Relaxed structures from a DFT study of Sc at the (10-12)[1-210] symmetric tilt grain boundary in hcp Ru

They can include metastable forms and reference structures, such as a clean host or a free molecule. Learned potentials proposed many of the starting structures, and made any amorphous part.

A slab (Ru127Sc), relaxed in r2SCAN with the first 24 atoms held:
128
Lattice="5.4082 6.3328 0 -5.4082 6.3328 0 0 0 37.48" pbc="T T F"
Ru -1.355 2.979 18.369
Ru 1.349 2.979 18.369
Ru -1.355 9.312 18.369
Ru 1.349 9.312 18.369
Ru -4.059 5.704 19.002
Ru -1.355 5.704 19.002
Ru 1.349 5.704 19.002
Ru 4.053 5.704 19.002
Ru -0.003 1.263 20.306
Ru -2.707 3.853 20.322
Ru -0.003 3.853 20.322
Ru 2.701 3.853 20.322
Ru -2.707 7.596 20.306
Ru -0.003 7.596 20.306
Ru 2.701 7.596 20.306
Ru -0.003 10.186 20.322
Ru -4.059 5.711 21.623
Ru -1.355 5.711 21.623
Ru 1.349 5.712 21.623
Ru 4.053 5.711 21.623
Ru -1.355 2.977 22.276
Ru 1.349 2.977 22.276
Ru -1.355 9.31 22.276
Ru 1.349 9.31 22.276
Ru -4.058 6.783 6.493
Ru -1.353 6.783 6.493
Ru 1.351 6.783 6.493
Ru 4.055 6.783 6.493
Ru 0 2.437 7.448
Ru -2.704 8.77 7.448
Ru 0 8.77 7.448
Ru 2.704 8.77 7.448
Ru -2.705 5.084 7.916
Ru 0 5.084 7.916
Ru 2.704 5.084 7.916
Ru -0.001 11.417 7.916
Ru -4.057 7.07 8.952
Ru -1.353 7.07 8.952
Ru 1.351 7.07 8.952
Ru 4.055 7.07 8.952
Ru -1.352 3.333 9.516
Ru 1.352 3.333 9.516
Ru -1.352 9.666 9.516
Ru 1.352 9.666 9.516
Ru -2.705 5.328 10.547
Ru -0.001 5.328 10.547
Ru 2.703 5.328 10.547
Ru -0.001 11.661 10.547
Ru -0.001 1.597 11.076
Ru -2.705 7.929 11.076
Ru -0.001 7.929 11.076
Ru 2.703 7.929 11.076
Ru -1.353 3.614 12.141
Ru 1.351 3.614 12.141
Ru -1.353 9.946 12.142
Ru 1.351 9.946 12.141
Ru -4.058 6.196 12.646
Ru -1.353 6.196 12.646
Ru 1.351 6.196 12.646
Ru 4.055 6.196 12.646
Ru -0.002 1.872 13.701
Ru -2.706 8.205 13.701
Ru -0.002 8.205 13.701
Ru 2.702 8.205 13.701
Ru -2.706 4.467 14.236
Ru -0.002 4.467 14.236
Ru 2.702 4.467 14.236
Ru -0.002 10.8 14.236
Ru -4.059 6.482 15.286
Ru -1.354 6.482 15.286
Ru 1.35 6.482 15.286
Ru 4.054 6.482 15.286
Ru -1.354 2.739 15.787
Ru 1.35 2.739 15.787
Ru -1.354 9.072 15.787
Ru 1.35 9.072 15.787
Ru -2.706 4.729 16.863
Ru -0.002 4.729 16.863
Ru 2.703 4.73 16.863
Ru -0.002 11.063 16.863
Ru -0.003 0.981 17.398
Ru -2.707 7.313 17.398
Ru -0.002 7.313 17.398
Ru 2.701 7.314 17.398
Ru -0.004 0.981 23.231
Ru -2.706 7.315 23.236
Ru -0.004 7.315 23.236
Ru 2.702 7.314 23.232
Ru -2.705 4.732 23.762
Ru -0.004 4.732 23.762
Ru 2.701 4.731 23.763
Ru -0.001 11.064 23.763
Ru -1.355 2.737 24.865
Ru 1.346 2.743 24.858
Ru -1.354 9.073 24.86
Ru 1.353 9.076 24.859
Ru -4.06 6.48 25.338
Ru -1.354 6.484 25.336
Ru 1.351 6.48 25.337
Ru 4.054 6.493 25.345
Ru -2.712 4.466 26.392
Ru 0.003 4.466 26.392
Ru 2.698 4.479 26.394
Ru 0.001 10.811 26.395
Ru -0.005 1.858 26.941
Ru -2.703 8.208 26.939
Ru -0.005 8.208 26.939
Ru 2.706 8.19 26.942
Ru -4.049 6.217 27.962
Ru -1.354 6.227 27.969
Ru 1.343 6.216 27.962
Ru 4.055 6.188 27.988
Ru -1.355 3.607 28.523
Ru 1.362 3.615 28.536
Ru 1.337 9.948 28.536
Ru -1.355 9.969 28.542
Ru -2.732 7.924 29.546
Ru 0.024 7.925 29.547
Ru 0 1.615 29.573
Ru 2.7 7.946 29.573
Ru -2.701 5.323 30.026
Ru -0.004 5.322 30.026
Ru 2.672 5.33 30.017
Ru 0.03 11.663 30.017
Ru -1.354 3.331 30.979
Ru 1.267 3.333 30.999
Ru 1.432 9.666 30.999
Sc -1.354 9.54 31.341

A slab (Ru127Sc), relaxed in r2SCAN with the first 24 atoms held:
128
Lattice="5.4082 6.3328 0 -5.4082 6.3328 0 0 0 37.48" pbc="T T F"
Ru -1.355 2.979 18.369
Ru 1.349 2.979 18.369
Ru -1.355 9.312 18.369
Ru 1.349 9.312 18.369
Ru -4.059 5.704 19.002
Ru -1.355 5.704 19.002
Ru 1.349 5.704 19.002
Ru 4.053 5.704 19.002
Ru -0.003 1.263 20.306
Ru -2.707 3.853 20.322
Ru -0.003 3.853 20.322
Ru 2.701 3.853 20.322
Ru -2.707 7.596 20.306
Ru -0.003 7.596 20.306
Ru 2.701 7.596 20.306
Ru -0.003 10.186 20.322
Ru -4.059 5.711 21.623
Ru -1.355 5.711 21.623
Ru 1.349 5.712 21.623
Ru 4.053 5.711 21.623
Ru -1.355 2.977 22.276
Ru 1.349 2.977 22.276
Ru -1.355 9.31 22.276
Ru 1.349 9.31 22.276
Ru -4.058 6.783 6.493
Ru -1.354 6.783 6.493
Ru 1.35 6.783 6.493
Ru 4.054 6.783 6.492
Ru 0 2.437 7.447
Ru -2.704 8.769 7.447
Ru 0 8.769 7.447
Ru 2.704 8.769 7.447
Ru -2.705 5.084 7.916
Ru -0.001 5.084 7.916
Ru 2.704 5.084 7.916
Ru -0.001 11.416 7.916
Ru -4.057 7.069 8.952
Ru -1.353 7.069 8.952
Ru 1.351 7.069 8.952
Ru 4.055 7.069 8.952
Ru -1.352 3.333 9.516
Ru 1.352 3.333 9.516
Ru -1.352 9.666 9.516
Ru 1.352 9.666 9.516
Ru -2.705 5.328 10.547
Ru -0.001 5.327 10.547
Ru 2.703 5.328 10.547
Ru -0.001 11.66 10.547
Ru -0.001 1.596 11.076
Ru -2.705 7.929 11.076
Ru -0.001 7.929 11.076
Ru 2.703 7.929 11.076
Ru -1.353 3.614 12.141
Ru 1.351 3.614 12.141
Ru -1.353 9.946 12.141
Ru 1.351 9.946 12.141
Ru -4.058 6.196 12.646
Ru -1.354 6.196 12.646
Ru 1.351 6.196 12.646
Ru 4.055 6.196 12.646
Ru -0.002 1.872 13.701
Ru -2.706 8.205 13.701
Ru -0.002 8.205 13.701
Ru 2.702 8.205 13.701
Ru -2.706 4.467 14.236
Ru -0.002 4.467 14.236
Ru 2.702 4.467 14.236
Ru -0.002 10.8 14.235
Ru -4.059 6.482 15.286
Ru -1.354 6.482 15.286
Ru 1.35 6.483 15.286
Ru 4.054 6.483 15.286
Ru -1.354 2.739 15.787
Ru 1.35 2.739 15.787
Ru -1.354 9.072 15.787
Ru 1.35 9.072 15.787
Ru -2.706 4.73 16.863
Ru -0.002 4.73 16.863
Ru 2.702 4.73 16.863
Ru -0.002 11.062 16.863
Ru -0.003 0.981 17.398
Ru -2.707 7.313 17.398
Ru -0.003 7.313 17.398
Ru 2.701 7.314 17.399
Ru -0.005 0.98 23.23
Ru -2.707 7.313 23.228
Ru -0.001 7.313 23.23
Ru 2.701 7.305 23.25
Ru -2.707 4.722 23.772
Ru -0.004 4.731 23.767
Ru 2.702 4.726 23.775
Ru -0.001 11.064 23.768
Ru -1.351 2.738 24.859
Ru 1.35 2.744 24.856
Ru -1.355 9.077 24.856
Ru 1.346 9.071 24.86
Ru -4.063 6.491 25.326
Ru -1.35 6.491 25.325
Ru 1.346 6.489 25.337
Ru 4.057 6.489 25.337
Ru -2.707 4.472 26.385
Ru 0.003 4.467 26.399
Ru 2.702 4.467 26.424
Ru -0.009 10.8 26.4
Ru -2.706 8.202 26.942
Ru 2.702 8.182 26.94
Ru 0.003 1.87 26.954
Ru -0.008 8.203 26.953
Ru -4.048 6.21 27.957
Ru -1.363 6.211 27.956
Ru 1.366 6.198 27.978
Ru 4.038 6.199 27.977
Ru -1.341 3.622 28.506
Ru 1.351 3.591 28.53
Ru -1.356 9.924 28.531
Ru 1.335 9.953 28.507
Ru 2.703 8.027 29.512
Ru -0.019 1.578 29.593
Ru 0.018 7.91 29.593
Ru -2.706 7.955 29.558
Ru -2.705 5.302 30.023
Ru -0.062 5.3 30.024
Ru 0.057 11.633 30.025
Sc 2.701 5.557 30.499
Ru -1.342 3.313 30.986
Ru 1.316 3.27 31.001
Ru -1.318 9.603 31.002
Ru 1.341 9.647 30.986

A slab (Ru127Sc), relaxed in r2SCAN with the first 24 atoms held:
128
Lattice="5.4082 6.3328 0 -5.4082 6.3328 0 0 0 37.48" pbc="T T F"
Ru -1.355 2.979 18.369
Ru 1.349 2.979 18.369
Ru -1.355 9.312 18.369
Ru 1.349 9.312 18.369
Ru -4.059 5.704 19.002
Ru -1.355 5.704 19.002
Ru 1.349 5.704 19.002
Ru 4.053 5.704 19.002
Ru -0.003 1.263 20.306
Ru -2.707 3.853 20.322
Ru -0.003 3.853 20.322
Ru 2.701 3.853 20.322
Ru -2.707 7.596 20.306
Ru -0.003 7.596 20.306
Ru 2.701 7.596 20.306
Ru -0.003 10.186 20.322
Ru -4.059 5.711 21.623
Ru -1.355 5.711 21.623
Ru 1.349 5.712 21.623
Ru 4.053 5.711 21.623
Ru -1.355 2.977 22.276
Ru 1.349 2.977 22.276
Ru -1.355 9.31 22.276
Ru 1.349 9.31 22.276
Ru 1.29 6.912 6.45
Ru -4.1 6.749 6.48
Ru -1.312 6.748 6.48
Ru 4.114 6.912 6.45
Ru 0.056 2.497 7.449
Ru -2.705 8.623 7.428
Ru -0.055 8.829 7.449
Sc 2.704 4.899 7.498
Ru 2.704 8.786 7.455
Ru -2.704 5.076 7.924
Ru -0.039 5.087 7.93
Ru 0.04 11.42 7.928
Ru -4.066 7.07 8.972
Ru -1.343 7.07 8.972
Ru 1.352 7.082 8.953
Ru 4.054 7.08 8.953
Ru -1.342 3.344 9.521
Ru 1.348 3.326 9.525
Ru -1.349 9.658 9.525
Ru 1.34 9.677 9.522
Ru -2.705 5.321 10.539
Ru 0.011 5.339 10.541
Ru 2.703 5.359 10.534
Ru -0.013 11.672 10.541
Ru 0.005 1.606 11.081
Ru -2.705 7.936 11.083
Ru -0.007 7.939 11.081
Ru 2.703 7.919 11.056
Ru -1.354 3.615 12.14
Ru 1.352 3.622 12.148
Ru 1.351 9.948 12.14
Ru -1.355 9.955 12.148
Ru 1.351 6.206 12.649
Ru 4.054 6.206 12.649
Ru -4.059 6.198 12.651
Ru -1.352 6.197 12.651
Ru -0.004 1.87 13.694
Ru -2.706 8.206 13.701
Ru 0.001 8.203 13.694
Ru 2.702 8.209 13.695
Ru -2.706 4.462 14.226
Ru -0.003 4.472 14.236
Ru 2.702 4.467 14.236
Ru -0.001 10.804 14.236
Ru -4.059 6.487 15.29
Ru -1.354 6.487 15.29
Ru 1.348 6.486 15.288
Ru 4.055 6.486 15.287
Ru -1.355 2.744 15.787
Ru 1.349 2.742 15.786
Ru -1.354 9.075 15.787
Ru 1.351 9.076 15.788
Ru -2.706 4.734 16.864
Ru -0.002 4.732 16.863
Ru 2.702 4.729 16.863
Ru -0.002 11.064 16.863
Ru -0.004 0.982 17.4
Ru -2.707 7.311 17.392
Ru -0.002 7.314 17.4
Ru 2.701 7.313 17.397
Ru -0.003 0.98 23.232
Ru -2.707 7.313 23.231
Ru -0.003 7.313 23.232
Ru 2.701 7.313 23.231
Ru -2.706 4.731 23.766
Ru -0.002 4.73 23.766
Ru 2.702 4.731 23.766
Ru -0.002 11.063 23.766
Ru -1.354 2.743 24.86
Ru 1.35 2.743 24.86
Ru -1.354 9.075 24.86
Ru 1.35 9.075 24.86
Ru -4.058 6.49 25.33
Ru -1.354 6.491 25.33
Ru 1.35 6.49 25.33
Ru 4.054 6.49 25.33
Ru -2.707 4.472 26.396
Ru -0.002 4.472 26.396
Ru 2.702 4.472 26.395
Ru -0.002 10.805 26.396
Ru -0.002 1.861 26.942
Ru -2.706 8.194 26.942
Ru -0.002 8.194 26.942
Ru 2.702 8.194 26.942
Ru -4.057 6.204 27.968
Ru -1.353 6.204 27.968
Ru 1.351 6.204 27.968
Ru 4.055 6.204 27.968
Ru -1.355 3.608 28.524
Ru 1.349 3.608 28.524
Ru -1.355 9.941 28.524
Ru 1.349 9.941 28.524
Ru -0.002 1.622 29.575
Ru -2.706 7.955 29.575
Ru -0.002 7.955 29.575
Ru 2.702 7.955 29.575
Ru -2.705 5.313 30.03
Ru -0.001 5.313 30.03
Ru 2.703 5.313 30.03
Ru -0.001 11.646 30.03
Ru -1.354 3.325 30.984
Ru 1.35 3.325 30.984
Ru -1.354 9.658 30.984
Ru 1.35 9.658 30.984
